Relaxed structures from a DFT study of the reaction MoO2* → MoO* + O* on Si-terminated tetragonal MoSi2(112) precovered with 12.1 O per nm²

They can include metastable forms and reference structures, such as a clean host or a free molecule. Learned potentials proposed many of the starting structures, and made any amorphous part.

A slab (Mo24O15Si60), relaxed in rev-vdW-DF2 with the first 48 atoms held:
99
Lattice="12.8556 0 0 -3.222 9.6417 0 0 0 25" pbc="T T F"
Si 3.178 3.18 6
Si 9.606 3.18 6
Si -0.039 6.394 6
Si 6.389 6.394 6
Si 3.172 9.608 6
Si 9.6 9.608 6
Si 5.609 2.397 6.673
Si 12.036 2.397 6.673
Si 2.392 5.611 6.673
Si 8.82 5.611 6.673
Si -0.825 8.825 6.673
Si 5.603 8.825 6.673
Mo 1.581 1.583 7.321
Mo 8.009 1.583 7.321
Mo 4.793 4.797 7.321
Mo 11.22 4.797 7.321
Mo 1.576 8.011 7.321
Mo 8.004 8.011 7.321
Si 3.982 0.769 7.968
Si 10.41 0.769 7.968
Si 0.765 3.983 7.968
Si 7.193 3.983 7.968
Si 3.977 7.197 7.968
Si 10.404 7.197 7.968
Si 3.196 3.199 8.641
Si 9.624 3.199 8.641
Si -0.02 6.413 8.641
Si 6.407 6.413 8.641
Si 3.191 9.627 8.641
Si 9.619 9.627 8.641
Mo 5.597 2.385 9.289
Mo 12.024 2.385 9.289
Mo 2.38 5.599 9.289
Mo 8.808 5.599 9.289
Mo -0.836 8.813 9.289
Mo 5.591 8.813 9.289
Si 1.57 1.571 9.937
Si 7.997 1.571 9.937
Si 4.781 4.785 9.937
Si 11.209 4.785 9.937
Si 1.564 7.999 9.937
Si 7.992 7.999 9.937
Si 4 0.787 10.609
Si 10.428 0.787 10.609
Si 0.784 4.001 10.609
Si 7.212 4.001 10.609
Si 3.995 7.215 10.609
Si 10.423 7.215 10.609
Mo 3.186 3.199 11.184
Mo -0.026 6.41 11.223
Mo 6.401 6.404 11.199
Mo 9.625 9.609 11.216
Mo 9.604 3.203 11.307
Mo 3.18 9.619 11.259
Si 5.615 8.788 11.862
Si 12.036 2.334 11.958
Si 5.525 2.414 11.988
Si 2.409 5.572 11.955
Si 8.743 5.639 12.051
Si -0.825 8.793 12.074
Si 1.678 1.66 12.476
Si -1.58 4.866 12.505
Si 4.819 4.923 12.498
Si 8.102 8.056 12.54
Si 8.062 1.639 12.597
Si 1.556 8.007 12.678
Mo 0.806 3.956 13.105
Mo 4.025 7.299 13.115
Mo 10.405 0.736 13.159
Mo 4.022 0.791 13.24
Mo 7.138 4.021 13.171
Mo 10.411 7.207 13.275
Si 6.483 0.231 13.8
Si 10.06 2.93 14.196
Si 5.677 8.821 14.316
O 2.032 7.305 14.358
Si 1.805 5.685 14.573
O 12.119 0.816 14.651
O 8.88 4.032 14.705
Si 9.658 8.977 14.687
Si 5.374 3.521 14.825
O 5.549 7.18 14.833
Si -0.11 2.422 14.864
O 3.89 2.737 14.927
O 0.188 5.289 14.881
O 3.403 0.11 15.01
Si 6.472 5.754 15.001
Si 2.31 3.351 15.082
Si 9.272 5.703 15.055
O 11.3 3.119 15.319
Si -1.142 6.223 15.285
Si -0.881 8.62 15.363
O 2.615 4.886 15.767
O 7.86 6.195 15.788
O 1.177 2.467 15.962
O 5.497 4.742 15.952
O -2.271 9.228 16.044
O 10.495 5.558 16.185
O -0.348 7.351 16.244
